Relaxed structures from a DFT study of these cases:
- tetrakis(dimethylamido)hafnium adsorbed on a full inhibitor layer of trichloro(propyl)silane (bound by Si(nPr)Cl3 → SiC3H7Cl* + 2 Cl*; 1.3 per nm²) on bare Ru(0001)
- the reaction Hf(NMe2)4 → C8H23HfN4* + H* (by C-H scission; Hf(NMe2)4 = tetrakis(dimethylamido)hafnium) at a full inhibitor layer of trichloro(propyl)silane (bound by Si(nPr)Cl3 → SiC3H7Cl* + 2 Cl*; 1.3 per nm²) on bare Ru(0001)
- tetrakis(dimethylamido)hafnium adsorbed on a full inhibitor layer of trichloro(propyl)silane (bound by Si(nPr)Cl3 → SiC3H7Cl* + 2 Cl*; 1.3 per nm²), less one molecule per cell, on bare Ru(0001)
- the reaction Hf(NMe2)4 → C8H23HfN4* + H* (by C-H scission; Hf(NMe2)4 = tetrakis(dimethylamido)hafnium) at a full inhibitor layer of trichloro(propyl)silane (bound by Si(nPr)Cl3 → SiC3H7Cl* + 2 Cl*; 1.3 per nm²), less one molecule per cell, on bare Ru(0001)

They can include metastable forms and reference structures, such as a clean host or a free molecule. Learned potentials proposed many of the starting structures, and made any amorphous part.

A slab (C14Cl6H38HfN4Ru100Si2), relaxed in r2SCAN+rVV10 with the first 50 atoms held:
165
Lattice="13.485 0 0 -6.7425 11.6784 0 0 0 27.5" pbc="T T F"
Ru 0 1.557 6
Ru 2.697 1.557 6
Ru 5.394 1.557 6
Ru 8.091 1.557 6
Ru 10.788 1.557 6
Ru -1.349 3.893 6
Ru 1.348 3.893 6
Ru 4.045 3.893 6
Ru 6.742 3.893 6
Ru 9.439 3.893 6
Ru -2.697 6.229 6
Ru 0 6.229 6
Ru 2.697 6.229 6
Ru 5.394 6.229 6
Ru 8.091 6.229 6
Ru -4.046 8.564 6
Ru -1.349 8.564 6
Ru 1.348 8.564 6
Ru 4.045 8.564 6
Ru 6.742 8.564 6
Ru -5.394 10.9 6
Ru -2.697 10.9 6
Ru 0 10.9 6
Ru 2.697 10.9 6
Ru 5.394 10.9 6
Ru 1.348 0.779 8.126
Ru 4.045 0.779 8.126
Ru 6.742 0.779 8.126
Ru 9.439 0.779 8.126
Ru 12.136 0.779 8.126
Ru 0 3.114 8.126
Ru 2.697 3.114 8.126
Ru 5.394 3.114 8.126
Ru 8.091 3.114 8.126
Ru 10.788 3.114 8.126
Ru -1.349 5.45 8.126
Ru 1.348 5.45 8.126
Ru 4.045 5.45 8.126
Ru 6.742 5.45 8.126
Ru 9.439 5.45 8.126
Ru -2.697 7.786 8.126
Ru 0 7.786 8.126
Ru 2.697 7.786 8.126
Ru 5.394 7.786 8.126
Ru 8.091 7.786 8.126
Ru -4.046 10.121 8.126
Ru -1.349 10.121 8.126
Ru 1.348 10.121 8.126
Ru 4.045 10.121 8.126
Ru 6.742 10.121 8.126
Ru 0.014 1.56 10.244
Ru -1.346 3.899 10.24
Ru 1.351 3.899 10.244
Ru -0.003 6.237 10.225
Ru 8.092 6.225 10.219
Ru 1.354 8.558 10.247
Ru 4.033 8.562 10.242
Ru 6.735 8.57 10.237
Ru -5.384 10.898 10.233
Ru -0.006 10.911 10.233
Ru 5.393 10.898 10.222
Ru 8.09 1.548 10.271
Ru 10.78 1.54 10.258
Ru 2.708 1.558 10.264
Ru 5.384 1.565 10.265
Ru 4.06 3.878 10.274
Ru 6.726 3.886 10.28
Ru 9.441 3.886 10.25
Ru -2.696 6.225 10.255
Ru 2.697 6.226 10.251
Ru 5.382 6.22 10.256
Ru -4.026 8.567 10.265
Ru -1.339 8.559 10.266
Ru -2.698 10.906 10.257
Ru 2.696 10.899 10.258
Ru 1.371 0.746 12.302
Ru 4.07 0.796 12.315
Ru 6.727 0.752 12.276
Ru 12.14 0.788 12.268
Ru -0.011 3.104 12.293
Ru 2.694 3.112 12.319
Ru 8.094 3.124 12.306
Ru 10.811 3.102 12.307
Ru 4.008 5.447 12.3
Ru 9.432 5.434 12.297
Ru -1.325 5.457 12.32
Ru 1.33 5.461 12.293
Ru 6.758 5.487 12.288
Ru 0.028 7.791 12.292
Ru 2.696 7.797 12.307
Ru 5.401 7.797 12.302
Ru 8.087 7.772 12.258
Ru -4.057 10.144 12.304
Ru -1.332 10.133 12.304
Ru 1.31 10.101 12.324
Ru 4.084 10.097 12.309
Ru 6.736 10.136 12.282
Ru 9.427 0.769 12.372
Ru -2.685 7.796 12.358
Ru 5.418 3.1 12.463
Cl -1.219 2.246 14.234
H 7.927 3.64 14.195
Cl 2.551 4.671 14.23
Si -2.723 5.591 14.21
Cl 6.825 7.192 14.246
Si 2.707 10.207 14.198
Cl -5.491 10.813 14.247
H -1.541 10.14 14.33
H 7.435 1.905 14.561
N 5.835 3.273 14.655
H 5.168 5.309 14.705
H 2.824 7.446 14.72
C 7.243 2.95 14.803
Cl -2.76 7.712 14.9
H -0.307 11.329 14.861
Cl 9.516 0.617 14.974
H 0.405 8.113 15.025
C -1.154 10.737 15.222
H 2.025 1.373 15.286
C 5.507 4.523 15.376
H 0.72 6.488 15.627
H 1.114 2.811 15.714
H 10.363 3.696 15.67
C 2.443 7.815 15.697
H 7.618 3.121 15.82
C 0.952 7.542 15.786
C 2.789 9.295 15.85
N -2.174 11.535 15.803
Hf 4.672 1.888 15.906
C 10.65 4.732 15.884
H 6.368 4.89 15.937
H -0.775 9.962 15.903
H -3.64 10.018 16.034
C 1.773 2.035 16.123
H 4.673 4.375 16.081
H -0.703 4.465 16.08
H 3.814 9.437 16.21
H 9.82 5.186 16.44
H 2.981 7.215 16.439
H 2.127 9.785 16.573
C -3.103 10.768 16.62
N 2.967 2.615 16.706
C -1.549 4.757 16.714
H 0.559 7.839 16.764
H 1.196 1.445 16.851
H -1.345 5.782 17.039
H -3.839 11.427 17.082
H 2.046 4.423 17.274
H -0.078 11.647 17.298
H -2.561 10.244 17.42
N 5.987 1.96 17.458
H 11.699 2.795 17.592
C 2.637 3.599 17.707
H 7.911 1.134 17.765
C 6.849 0.869 17.881
C -1.624 3.826 17.917
H 5.618 3.964 18.034
H 7.295 3.444 18.218
H 3.533 4.024 18.16
C 6.246 3.116 18.297
H 2.037 3.159 18.516
H -0.703 3.853 18.504
H 11.033 4.101 18.576
H 6.687 0.629 18.941
H 6.063 2.882 19.356

A slab (C14Cl6H38HfN4Ru100Si2), relaxed in r2SCAN+rVV10 with the first 50 atoms held:
165
Lattice="13.485 0 0 -6.7425 11.6784 0 0 0 27.5" pbc="T T F"
Ru 0 1.557 6
Ru 2.697 1.557 6
Ru 5.394 1.557 6
Ru 8.091 1.557 6
Ru 10.788 1.557 6
Ru -1.349 3.893 6
Ru 1.348 3.893 6
Ru 4.045 3.893 6
Ru 6.742 3.893 6
Ru 9.439 3.893 6
Ru -2.697 6.229 6
Ru 0 6.229 6
Ru 2.697 6.229 6
Ru 5.394 6.229 6
Ru 8.091 6.229 6
Ru -4.046 8.564 6
Ru -1.349 8.564 6
Ru 1.348 8.564 6
Ru 4.045 8.564 6
Ru 6.742 8.564 6
Ru -5.394 10.9 6
Ru -2.697 10.9 6
Ru 0 10.9 6
Ru 2.697 10.9 6
Ru 5.394 10.9 6
Ru 1.348 0.779 8.126
Ru 4.045 0.779 8.126
Ru 6.742 0.779 8.126
Ru 9.439 0.779 8.126
Ru 12.136 0.779 8.126
Ru 0 3.114 8.126
Ru 2.697 3.114 8.126
Ru 5.394 3.114 8.126
Ru 8.091 3.114 8.126
Ru 10.788 3.114 8.126
Ru -1.349 5.45 8.126
Ru 1.348 5.45 8.126
Ru 4.045 5.45 8.126
Ru 6.742 5.45 8.126
Ru 9.439 5.45 8.126
Ru -2.697 7.786 8.126
Ru 0 7.786 8.126
Ru 2.697 7.786 8.126
Ru 5.394 7.786 8.126
Ru 8.091 7.786 8.126
Ru -4.046 10.121 8.126
Ru -1.349 10.121 8.126
Ru 1.348 10.121 8.126
Ru 4.045 10.121 8.126
Ru 6.742 10.121 8.126
Ru 0.004 1.563 10.242
Ru -1.346 3.903 10.242
Ru 1.35 3.897 10.243
Ru -0.005 6.237 10.225
Ru 2.696 6.224 10.246
Ru 8.089 6.229 10.238
Ru 1.356 8.562 10.246
Ru 4.038 8.554 10.236
Ru 6.745 8.566 10.23
Ru -5.397 10.899 10.248
Ru -2.691 10.902 10.247
Ru -0.007 10.91 10.235
Ru 5.406 10.906 10.227
Ru 8.088 1.541 10.273
Ru 10.784 1.54 10.264
Ru 2.703 1.564 10.252
Ru 5.395 1.573 10.277
Ru 4.066 3.877 10.267
Ru 6.731 3.886 10.262
Ru 9.447 3.888 10.252
Ru -2.696 6.221 10.263
Ru 5.385 6.226 10.257
Ru -4.038 8.554 10.274
Ru -1.344 8.561 10.27
Ru 2.695 10.9 10.252
Ru 1.364 0.763 12.288
Ru 4.046 0.777 12.316
Ru 6.742 0.755 12.28
Ru 12.163 0.783 12.288
Ru -0.011 3.114 12.293
Ru 2.699 3.137 12.301
Ru 8.105 3.12 12.295
Ru 10.817 3.106 12.307
Ru 9.414 5.446 12.314
Ru -1.32 5.466 12.331
Ru 1.331 5.458 12.291
Ru 4.02 5.458 12.288
Ru 6.749 5.452 12.28
Ru 0.026 7.799 12.289
Ru 2.699 7.796 12.303
Ru 5.398 7.807 12.306
Ru 8.071 7.788 12.3
Ru -4.032 10.147 12.277
Ru -1.306 10.116 12.303
Ru 1.312 10.102 12.334
Ru 4.065 10.111 12.282
Ru 6.721 10.093 12.301
Ru 9.429 0.775 12.37
Ru -2.689 7.805 12.364
Ru 5.451 3.134 12.454
Cl -1.182 2.269 14.249
H 8.049 3.498 14.198
Cl 2.578 4.636 14.217
Si -2.727 5.719 14.205
Si 2.736 10.238 14.192
Cl -4.135 11.667 14.231
Cl 6.766 8.547 14.275
H 6.705 5.445 14.434
H -1.422 10.421 14.554
H 7.359 1.883 14.713
N 5.933 3.458 14.678
H 2.878 7.47 14.697
H -0.082 11.564 14.773
C 7.29 2.96 14.86
H 4.994 5.351 14.95
Cl -2.729 7.861 14.905
Cl 9.536 0.644 14.976
C 5.965 4.873 15.053
H 0.464 8.164 15.06
C -0.839 10.999 15.326
H 0.784 6.522 15.607
H 10.41 3.831 15.683
C 2.514 7.837 15.681
C 1.023 7.57 15.793
C 2.868 9.315 15.835
H 7.693 3.206 15.853
C -2.788 4.87 15.888
H -0.316 10.24 15.926
H -0.655 4.587 16.008
N 5.078 0.168 16.118
Hf 4.859 2.18 16.125
H 6.336 4.997 16.083
H 3.906 9.449 16.159
H 1.036 2.494 16.379
H 3.061 7.233 16.414
H 9.886 5.322 16.474
H 1.99 1.032 16.628
H 2.235 9.798 16.587
C -1.471 4.904 16.667
H -3.168 10.454 16.682
N 3.072 2.836 16.8
H 0.652 7.84 16.787
H 1.979 4.64 16.885
C 1.857 2.06 16.967
H 3.72 4.834 17.041
H -1.247 5.936 16.956
C -2.424 11.127 17.128
H 7.313 0.869 17.288
C 2.883 4.182 17.309
H -1.688 2.969 17.614
N 6.105 2.555 17.689
H 3.79 0.148 17.786
H -1.755 10.526 17.759
C -1.504 4.008 17.9
C 7.228 1.685 18.006
H 1.538 2.036 18.019
H 8.179 2.239 17.997
H -0.558 4.045 18.445
H 2.78 4.189 18.404
H 5.21 4.31 18.446
H 6.965 4.229 18.649
H -2.3 4.312 18.585
C 6.039 3.635 18.652
H 7.117 1.249 19.009
H 5.908 3.25 19.674

A slab (C6Cl6H14Ru100Si2), relaxed in r2SCAN+rVV10 with the first 50 atoms held:
128
Lattice="13.485 0 0 -6.7425 11.6784 0 0 0 27.5" pbc="T T F"
Ru 0 1.557 6
Ru 2.697 1.557 6
Ru 5.394 1.557 6
Ru 8.091 1.557 6
Ru 10.788 1.557 6
Ru -1.349 3.893 6
Ru 1.348 3.893 6
Ru 4.045 3.893 6
Ru 6.742 3.893 6
Ru 9.439 3.893 6
Ru -2.697 6.229 6
Ru 0 6.229 6
Ru 2.697 6.229 6
Ru 5.394 6.229 6
Ru 8.091 6.229 6
Ru -4.046 8.564 6
Ru -1.349 8.564 6
Ru 1.348 8.564 6
Ru 4.045 8.564 6
Ru 6.742 8.564 6
Ru -5.394 10.9 6
Ru -2.697 10.9 6
Ru 0 10.9 6
Ru 2.697 10.9 6
Ru 5.394 10.9 6
Ru 1.348 0.779 8.126
Ru 4.045 0.779 8.126
Ru 6.742 0.779 8.126
Ru 9.439 0.779 8.126
Ru 12.136 0.779 8.126
Ru 0 3.114 8.126
Ru 2.697 3.114 8.126
Ru 5.394 3.114 8.126
Ru 8.091 3.114 8.126
Ru 10.788 3.114 8.126
Ru -1.349 5.45 8.126
Ru 1.348 5.45 8.126
Ru 4.045 5.45 8.126
Ru 6.742 5.45 8.126
Ru 9.439 5.45 8.126
Ru -2.697 7.786 8.126
Ru 0 7.786 8.126
Ru 2.697 7.786 8.126
Ru 5.394 7.786 8.126
Ru 8.091 7.786 8.126
Ru -4.046 10.121 8.126
Ru -1.349 10.121 8.126
Ru 1.348 10.121 8.126
Ru 4.045 10.121 8.126
Ru 6.742 10.121 8.126
Ru -1.347 3.903 10.241
Ru 1.349 3.897 10.248
Ru 9.444 3.89 10.241
Ru 0.001 6.231 10.232
Ru 8.091 6.229 10.233
Ru 4.037 8.554 10.246
Ru 6.742 8.564 10.235
Ru -2.692 10.899 10.243
Ru -0.011 10.909 10.224
Ru 5.402 10.905 10.23
Ru 8.09 1.547 10.267
Ru 10.783 1.54 10.268
Ru 0.007 1.56 10.251
Ru 2.701 1.561 10.253
Ru 5.397 1.562 10.26
Ru 4.057 3.889 10.254
Ru 6.745 3.892 10.261
Ru -2.691 6.219 10.26
Ru 2.7 6.223 10.253
Ru 5.39 6.228 10.259
Ru -4.042 8.55 10.273
Ru -1.345 8.56 10.264
Ru 1.361 8.56 10.25
Ru -5.398 10.9 10.254
Ru 2.696 10.899 10.254
Ru 1.377 0.763 12.301
Ru 4.058 0.767 12.316
Ru 6.727 0.787 12.292
Ru 12.157 0.784 12.297
Ru -0.02 3.116 12.3
Ru 2.711 3.142 12.299
Ru 5.441 3.106 12.3
Ru 8.075 3.138 12.297
Ru 10.804 3.11 12.305
Ru 1.346 5.448 12.31
Ru 4.05 5.439 12.314
Ru 6.753 5.404 12.293
Ru 9.383 5.427 12.333
Ru -1.319 5.462 12.333
Ru 0.021 7.801 12.293
Ru 2.696 7.798 12.312
Ru 5.399 7.804 12.316
Ru 8.067 7.78 12.301
Ru -4.031 10.145 12.281
Ru -1.3 10.12 12.286
Ru 1.285 10.101 12.331
Ru 4.059 10.125 12.301
Ru 6.717 10.094 12.307
Ru 9.408 0.8 12.369
Ru -2.69 7.808 12.357
Cl -1.228 2.274 14.243
Cl 2.686 4.638 14.248
Si -2.722 5.769 14.201
Si 2.686 10.396 14.185
Cl -4.045 11.676 14.243
Cl 6.767 8.548 14.259
H 2.821 7.642 14.604
Cl 9.266 0.812 14.904
Cl -2.7 7.934 14.851
H 0.398 8.35 15.022
H 0.722 6.668 15.467
C 2.451 7.978 15.604
H 10.373 3.919 15.694
C 0.962 7.705 15.708
C 2.799 9.452 15.812
C -2.812 4.955 15.89
H -0.685 4.629 16.071
H 3.828 9.581 16.166
H 3.007 7.347 16.304
H 9.854 5.423 16.448
H 2.14 9.912 16.554
C -1.51 4.99 16.695
H 0.599 7.916 16.718
H -1.27 6.025 16.953
H 11.682 3.099 17.708
C -1.603 4.143 17.959
H -0.674 4.181 18.53
H -2.412 4.491 18.605

A slab (C14Cl6H38HfN4Ru100Si2), relaxed in r2SCAN+rVV10 with the first 50 atoms held:
165
Lattice="13.485 0 0 -6.7425 11.6784 0 0 0 27.5" pbc="T T F"
Ru 0 1.557 6
Ru 2.697 1.557 6
Ru 5.394 1.557 6
Ru 8.091 1.557 6
Ru 10.788 1.557 6
Ru -1.349 3.893 6
Ru 1.348 3.893 6
Ru 4.045 3.893 6
Ru 6.742 3.893 6
Ru 9.439 3.893 6
Ru -2.697 6.229 6
Ru 0 6.229 6
Ru 2.697 6.229 6
Ru 5.394 6.229 6
Ru 8.091 6.229 6
Ru -4.046 8.564 6
Ru -1.349 8.564 6
Ru 1.348 8.564 6
Ru 4.045 8.564 6
Ru 6.742 8.564 6
Ru -5.394 10.9 6
Ru -2.697 10.9 6
Ru 0 10.9 6
Ru 2.697 10.9 6
Ru 5.394 10.9 6
Ru 1.348 0.779 8.126
Ru 4.045 0.779 8.126
Ru 6.742 0.779 8.126
Ru 9.439 0.779 8.126
Ru 12.136 0.779 8.126
Ru 0 3.114 8.126
Ru 2.697 3.114 8.126
Ru 5.394 3.114 8.126
Ru 8.091 3.114 8.126
Ru 10.788 3.114 8.126
Ru -1.349 5.45 8.126
Ru 1.348 5.45 8.126
Ru 4.045 5.45 8.126
Ru 6.742 5.45 8.126
Ru 9.439 5.45 8.126
Ru -2.697 7.786 8.126
Ru 0 7.786 8.126
Ru 2.697 7.786 8.126
Ru 5.394 7.786 8.126
Ru 8.091 7.786 8.126
Ru -4.046 10.121 8.126
Ru -1.349 10.121 8.126
Ru 1.348 10.121 8.126
Ru 4.045 10.121 8.126
Ru 6.742 10.121 8.126
Ru 0.013 1.56 10.242
Ru -1.346 3.9 10.234
Ru 1.348 3.896 10.247
Ru 9.443 3.886 10.226
Ru -2.69 6.229 10.245
Ru 0 6.234 10.229
Ru 5.382 6.225 10.248
Ru 8.089 6.224 10.228
Ru 1.35 8.56 10.25
Ru 4.029 8.559 10.236
Ru 6.734 8.569 10.235
Ru -5.386 10.896 10.232
Ru -0.01 10.904 10.249
Ru 5.391 10.896 10.216
Ru 10.777 1.543 10.256
Ru 2.709 1.558 10.263
Ru 5.377 1.55 10.258
Ru 8.091 1.559 10.263
Ru 4.049 3.883 10.265
Ru 6.742 3.888 10.278
Ru 2.696 6.226 10.251
Ru -4.032 8.559 10.27
Ru -1.346 8.559 10.271
Ru -2.696 10.9 10.255
Ru 2.689 10.897 10.257
Ru 1.373 0.748 12.297
Ru 4.044 0.771 12.321
Ru 6.746 0.788 12.314
Ru 12.136 0.786 12.262
Ru -0.021 3.101 12.295
Ru 2.695 3.11 12.325
Ru 10.809 3.089 12.299
Ru 4.013 5.446 12.296
Ru 9.427 5.418 12.318
Ru -1.331 5.454 12.318
Ru 1.337 5.456 12.298
Ru 6.731 5.488 12.3
Ru 0.024 7.784 12.297
Ru 2.69 7.798 12.306
Ru 5.397 7.798 12.297
Ru 8.07 7.779 12.27
Ru -4.062 10.14 12.309
Ru -1.341 10.121 12.316
Ru 1.31 10.097 12.326
Ru 4.08 10.092 12.301
Ru 6.729 10.135 12.272
Ru 9.447 0.762 12.367
Ru 5.374 3.1 12.396
Ru 8.051 3.066 12.358
Ru -2.698 7.79 12.357
H 8.213 4.668 13.358
Cl -1.227 2.246 14.231
C 7.098 2.356 14.163
Cl 2.655 4.702 14.231
Si -2.708 5.572 14.213
Si 2.71 10.186 14.202
Cl -5.55 10.858 14.228
H 6.974 1.235 14.295
Cl 6.735 7.328 14.281
H -1.485 9.977 14.329
N 5.864 3.028 14.497
H 2.803 7.424 14.705
H 7.93 2.575 14.839
H 5.291 5.016 14.928
Cl -2.8 7.664 14.907
Cl 9.562 0.58 14.972
H 0.383 8.117 14.967
H 7.026 4.708 15.088
H 1.628 1.614 15.236
C 6.032 4.285 15.246
H -0.411 11.125 15.17
C -1.321 10.536 15.319
Hf 4.525 1.697 15.58
H 10.322 3.653 15.63
H 0.671 6.479 15.557
C 0.909 7.529 15.732
C 2.404 7.789 15.677
N -2.435 11.325 15.697
C 2.764 9.263 15.847
H 1.068 3.149 15.885
C 10.596 4.688 15.864
H -1.103 9.728 16.028
H -3.88 9.793 15.98
C 1.629 2.238 16.136
H -0.762 4.449 16.137
H 3.786 9.388 16.221
H 5.899 4.113 16.32
H 9.742 5.135 16.39
H 2.921 7.176 16.423
C -3.407 10.622 16.513
N 2.98 2.547 16.556
H 2.099 9.756 16.564
H 7.594 2.789 16.693
C -1.635 4.715 16.742
H 0.499 7.82 16.704
H -4.198 11.303 16.832
H 1.067 1.703 16.918
H -1.459 5.736 17.095
N 5.812 1.757 17.179
H 2.528 4.435 17.38
H -2.93 10.206 17.412
C 7.167 2.168 17.475
H 7.834 1.302 17.606
H 11.617 2.731 17.571
C 2.991 3.476 17.663
C -1.74 3.758 17.923
H 4.013 3.668 17.992
H 4.236 0.788 18.215
C 5.301 1.003 18.317
H 5.829 0.045 18.444
H 7.203 2.747 18.41
H 2.422 3.083 18.519
H -0.843 3.791 18.546
H 10.887 4.003 18.553
H 5.43 1.576 19.247

A slab (C14Cl6H38HfN4Ru100Si2), relaxed in r2SCAN+rVV10 with the first 50 atoms held:
165
Lattice="13.485 0 0 -6.7425 11.6784 0 0 0 27.5" pbc="T T F"
Ru 0 1.557 6
Ru 2.697 1.557 6
Ru 5.394 1.557 6
Ru 8.091 1.557 6
Ru 10.788 1.557 6
Ru -1.349 3.893 6
Ru 1.348 3.893 6
Ru 4.045 3.893 6
Ru 6.742 3.893 6
Ru 9.439 3.893 6
Ru -2.697 6.229 6
Ru 0 6.229 6
Ru 2.697 6.229 6
Ru 5.394 6.229 6
Ru 8.091 6.229 6
Ru -4.046 8.564 6
Ru -1.349 8.564 6
Ru 1.348 8.564 6
Ru 4.045 8.564 6
Ru 6.742 8.564 6
Ru -5.394 10.9 6
Ru -2.697 10.9 6
Ru 0 10.9 6
Ru 2.697 10.9 6
Ru 5.394 10.9 6
Ru 1.348 0.779 8.126
Ru 4.045 0.779 8.126
Ru 6.742 0.779 8.126
Ru 9.439 0.779 8.126
Ru 12.136 0.779 8.126
Ru 0 3.114 8.126
Ru 2.697 3.114 8.126
Ru 5.394 3.114 8.126
Ru 8.091 3.114 8.126
Ru 10.788 3.114 8.126
Ru -1.349 5.45 8.126
Ru 1.348 5.45 8.126
Ru 4.045 5.45 8.126
Ru 6.742 5.45 8.126
Ru 9.439 5.45 8.126
Ru -2.697 7.786 8.126
Ru 0 7.786 8.126
Ru 2.697 7.786 8.126
Ru 5.394 7.786 8.126
Ru 8.091 7.786 8.126
Ru -4.046 10.121 8.126
Ru -1.349 10.121 8.126
Ru 1.348 10.121 8.126
Ru 4.045 10.121 8.126
Ru 6.742 10.121 8.126
Ru 0.014 1.559 10.243
Ru -1.346 3.9 10.236
Ru 1.345 3.896 10.243
Ru 9.441 3.885 10.233
Ru -2.691 6.227 10.248
Ru -0.002 6.235 10.229
Ru 2.696 6.225 10.25
Ru 8.089 6.224 10.23
Ru 4.029 8.559 10.236
Ru 6.736 8.57 10.238
Ru -5.386 10.896 10.234
Ru -0.009 10.902 10.249
Ru 5.394 10.895 10.219
Ru 10.778 1.542 10.257
Ru 2.706 1.557 10.259
Ru 5.381 1.554 10.253
Ru 8.094 1.56 10.266
Ru 4.049 3.885 10.261
Ru 6.744 3.887 10.282
Ru 5.382 6.225 10.251
Ru -4.033 8.558 10.271
Ru -1.345 8.559 10.274
Ru 1.351 8.559 10.25
Ru -2.698 10.902 10.257
Ru 2.69 10.898 10.257
Ru 1.373 0.75 12.301
Ru 4.045 0.778 12.301
Ru 6.748 0.785 12.305
Ru 12.14 0.786 12.263
Ru -0.021 3.101 12.295
Ru 2.692 3.112 12.309
Ru 10.809 3.09 12.299
Ru 4.013 5.443 12.295
Ru 9.429 5.42 12.327
Ru -1.33 5.457 12.321
Ru 1.335 5.457 12.295
Ru 6.73 5.484 12.298
Ru 0.024 7.786 12.297
Ru 2.69 7.795 12.306
Ru 5.396 7.797 12.298
Ru 8.068 7.78 12.274
Ru -4.063 10.137 12.306
Ru -1.346 10.123 12.315
Ru 1.31 10.092 12.328
Ru 4.081 10.092 12.299
Ru 6.736 10.137 12.282
Ru 9.45 0.763 12.37
Ru 5.37 3.101 12.378
Ru 8.043 3.061 12.38
Ru -2.7 7.789 12.361
H 8.226 4.646 13.369
Cl -1.2 2.236 14.238
C 7.078 2.333 14.193
Cl 2.639 4.674 14.221
Si -2.701 5.594 14.217
Si 2.719 10.188 14.199
Cl -5.488 10.863 14.248
H 6.944 1.206 14.277
Cl 6.721 7.362 14.296
H -1.715 10.021 14.297
N 5.817 2.988 14.498
H 2.841 7.431 14.69
H 6.857 4.809 14.816
H 7.862 2.529 14.936
Cl -2.831 7.686 14.923
H -0.38 11.064 14.883
Cl 9.573 0.582 14.969
H 0.424 8.09 15.022
C 6.026 4.24 15.237
H 5.131 4.861 15.204
C -1.285 10.552 15.213
H 0.747 6.457 15.597
H 1.978 1.264 15.684
H 10.375 3.675 15.652
C 2.467 7.786 15.675
H 1.191 2.826 15.838
C 0.977 7.508 15.772
C 2.812 9.264 15.843
N -2.238 11.423 15.807
Hf 4.729 1.766 15.937
C 10.666 4.708 15.875
H -0.995 9.726 15.874
H -0.685 4.439 16.044
H 3.84 9.401 16.194
H -3.801 10.021 16.155
H 6.296 4.032 16.283
C 1.85 2.118 16.358
H 9.843 5.16 16.441
H 3.013 7.176 16.404
H 2.157 9.745 16.578
N 3.127 2.736 16.676
C -1.522 4.726 16.69
C -3.169 10.735 16.691
H 0.591 7.79 16.757
H 0.279 11.619 16.894
H 2.193 4.588 17.012
H -1.315 5.749 17.02
H -3.826 11.451 17.191
H 1.326 1.762 17.258
N 6.111 1.77 17.425
C 2.95 3.934 17.467
H 3.876 4.509 17.532
H -2.619 10.185 17.466
H 11.743 2.757 17.559
C 7.06 0.7 17.674
H 8.089 1.086 17.703
C -1.578 3.786 17.888
H 5.503 3.577 18.338
C 6.232 2.777 18.462
H 7.236 3.229 18.467
H 2.617 3.703 18.489
H -0.647 3.813 18.46
H 6.863 0.209 18.639
H 11.089 4.056 18.562
H 6.067 2.337 19.456
